Relaxed structures: Fm-3m HfB12(100) on Fm-3m Cu(100)

1 cell of HfB12(100) on 4 of Cu(100), with [01-1] along [011]; the film is strained by −3.0% and −3.0% in the plane and +2.1% along its normal. The learned potential PET-MAD placed the film on the substrate, for up to three pairs of terminations. DFT then relaxed up to 6 Å on each side of the interface, with the rest of the substrate held and the rest of the film rigid, and the same atoms of each slab alone.

The interface (36 B, 28 Cu and 3 Hf atoms), relaxed in r2SCAN+rVV10:
67
Lattice="5.0479 0 0 0 5.0479 0 0 0 35.84" pbc="T T F"
Cu 0 2.523 6.813
Cu 2.524 2.523 6.813
Cu 0 5.047 6.813
Cu 2.524 5.047 6.813
Cu 1.261 1.261 8.531
Cu 3.785 1.261 8.531
Cu 1.261 3.784 8.531
Cu 3.785 3.784 8.531
Cu 0.001 0.001 10.309
Cu 2.525 0.001 10.309
Cu 0.001 2.525 10.309
Cu 2.525 2.525 10.309
Cu 1.262 1.262 12.063
Cu 3.786 1.262 12.063
Cu 1.262 3.786 12.063
Cu 3.786 3.786 12.063
Cu 2.53 2.53 13.824
Cu 5.041 2.53 13.827
Cu 2.53 5.041 13.827
Cu 5.041 5.041 13.823
Cu 1.26 1.261 15.571
Cu 3.785 1.261 15.591
Cu 1.261 3.786 15.591
Cu 3.786 3.786 15.666
Cu 0.019 0.021 17.4
Cu 2.502 0.02 17.404
Cu 0.019 2.503 17.406
Cu 2.501 2.502 17.394
B 2.93 1.268 19.186
B 4.616 1.259 19.186
B 1.268 2.936 19.186
B 1.259 4.622 19.186
Hf 3.778 3.782 19.589
B 0.376 0.379 20.465
B 2.122 0.39 20.474
B 0.386 2.126 20.471
B 2.13 2.134 20.475
B 2.908 2.912 21.737
B 4.654 2.907 21.728
B 2.904 4.657 21.729
B 4.65 4.653 21.733
Hf 1.255 1.259 22.862
B 3.775 0.433 23.009
B 3.784 2.084 23.01
B 0.43 3.778 23.009
B 2.081 3.787 23.01
B 2.916 2.919 24.302
B 4.647 2.916 24.299
B 2.914 4.649 24.3
B 4.644 4.647 24.299
B 0.408 0.411 25.506
B 2.136 0.379 25.531
B 0.376 2.138 25.531
B 2.104 2.107 25.507
Hf 3.779 3.781 26.577
B 2.947 1.235 26.804
B 4.61 1.281 26.804
B 1.232 2.953 26.804
B 1.28 4.615 26.803
B 0.24 0.243 28.041
B 2.267 2.273 28.038
B 1.887 0.627 28.208
B 0.62 1.893 28.208
B 4.752 2.798 29.126
B 3.198 3.205 29.062
B 4.357 4.358 29.057
B 2.797 4.764 29.124

The strained slab of Fm-3m HfB12(100) alone (36 B and 3 Hf atoms), relaxed in r2SCAN+rVV10:
39
Lattice="5.0479 0 0 0 5.0479 0 0 0 23.04" pbc="T T F"
B 4.835 1.08 6.516
B 1.073 4.839 6.517
B 3.166 1.199 6.717
B 1.192 3.17 6.715
Hf 3.84 3.845 6.994
B 2.21 2.216 7.721
B 2.169 0.404 7.801
B 0.4 2.174 7.802
B 0.467 0.472 8.002
B 2.908 2.913 9.089
B 4.657 2.926 9.103
B 2.921 4.662 9.102
B 4.674 4.679 9.172
B 3.745 0.444 10.412
B 3.765 2.098 10.39
B 0.439 3.751 10.412
B 2.093 3.771 10.39
Hf 1.244 1.249 10.548
B 2.912 2.917 11.698
B 4.642 2.913 11.695
B 2.909 4.647 11.696
B 4.639 4.645 11.695
B 0.404 0.409 12.902
B 2.131 0.377 12.927
B 0.372 2.136 12.927
B 2.099 2.104 12.903
Hf 3.774 3.779 13.973
B 2.942 1.233 14.2
B 4.605 1.279 14.2
B 1.228 2.95 14.2
B 1.275 4.612 14.199
B 0.236 0.24 15.437
B 2.262 2.271 15.434
B 1.882 0.625 15.604
B 0.615 1.891 15.604
B 4.747 2.796 16.523
B 3.193 3.203 16.458
B 4.353 4.356 16.453
B 2.792 4.761 16.521

The interface (36 B, 28 Cu and 3 Hf atoms), relaxed in r2SCAN+rVV10:
67
Lattice="5.0479 0 0 0 5.0479 0 0 0 35.84" pbc="T T F"
Cu 0 2.523 6.855
Cu 2.524 2.523 6.855
Cu 0 5.047 6.855
Cu 2.524 5.047 6.855
Cu 1.261 1.261 8.573
Cu 3.785 1.261 8.573
Cu 1.261 3.784 8.573
Cu 3.785 3.784 8.573
Cu 0.001 0.001 10.351
Cu 2.525 0.001 10.351
Cu 0.001 2.525 10.351
Cu 2.525 2.525 10.351
Cu 1.262 1.262 12.105
Cu 3.786 1.262 12.105
Cu 1.262 3.786 12.105
Cu 3.786 3.786 12.105
Cu 0 2.523 13.83
Cu 2.523 2.523 13.862
Cu 2.523 5.047 13.92
Cu 5.047 5.047 13.862
Cu 1.208 1.313 15.646
Cu 3.83 1.306 15.626
Cu 1.216 3.739 15.626
Cu 3.837 3.731 15.646
Cu 2.524 5.046 17.095
Cu 2.519 2.521 17.568
Cu 5.043 2.519 17.608
Cu 0.001 5.043 17.568
B 1.496 1.021 18.711
B 3.555 4.011 18.709
B 3.15 0.615 19.027
B 1.904 4.417 19.029
B 0.663 1.857 19.91
B 4.391 3.177 19.908
B 4.044 1.51 20.144
B 1.009 3.523 20.149
B 0.043 0.821 21.339
B 1.702 2.472 21.337
B 3.355 2.559 21.338
B 5.005 4.216 21.337
Hf 2.526 5.042 21.603
B 0.886 1.634 22.606
B 4.204 1.671 22.633
B 0.853 3.368 22.621
B 4.167 3.401 22.606
B 1.663 0.857 23.844
B 3.392 0.862 23.847
B 1.661 4.176 23.845
B 3.393 4.179 23.846
Hf 5.042 2.511 25.039
B 2.499 1.709 25.113
B 2.515 3.359 25.133
B 0.844 5.029 25.135
B 4.242 5.014 25.112
B 3.42 0.887 26.34
B 1.669 0.884 26.409
B 1.672 4.186 26.439
B 3.417 4.182 26.408
B 4.243 1.71 27.527
B 0.917 1.665 27.716
B 4.2 3.43 27.714
B 0.957 3.47 27.797
Hf 2.588 0.05 28.476
B 1.902 2.46 28.829
B 4.992 4.42 28.826
B 4.858 1.05 29.021
B 3.579 2.324 29.022

The strained slab of Fm-3m HfB12(100) alone (36 B and 3 Hf atoms), relaxed in r2SCAN+rVV10:
39
Lattice="5.0479 0 0 0 5.0479 0 0 0 23.04" pbc="T T F"
B 3.11 0.577 6.504
B 1.555 0.964 6.528
B 3.496 4.07 6.529
B 1.939 4.455 6.513
B 0.64 1.875 7.443
B 4.407 3.156 7.443
B 4.038 1.505 7.571
B 1.01 3.525 7.576
B 0.008 0.821 8.833
B 1.695 2.5 8.832
B 3.354 2.522 8.833
B 5.034 4.21 8.832
Hf 2.522 5.036 9.125
B 0.888 1.625 10.098
B 0.845 3.359 10.145
B 4.159 3.403 10.098
B 4.207 1.674 10.155
B 1.66 0.853 11.345
B 3.389 0.858 11.347
B 1.658 4.172 11.346
B 3.389 4.175 11.346
Hf 5.039 2.507 12.54
B 2.495 1.705 12.613
B 2.512 3.355 12.633
B 0.841 5.026 12.635
B 4.238 5.01 12.613
B 3.417 0.883 13.84
B 1.665 0.88 13.91
B 1.669 4.182 13.94
B 3.413 4.178 13.908
B 4.24 1.706 15.028
B 0.913 1.661 15.216
B 4.196 3.426 15.214
B 0.954 3.466 15.297
Hf 2.585 0.046 15.977
B 1.898 2.456 16.329
B 4.988 4.416 16.327
B 4.855 1.046 16.522
B 3.576 2.32 16.523
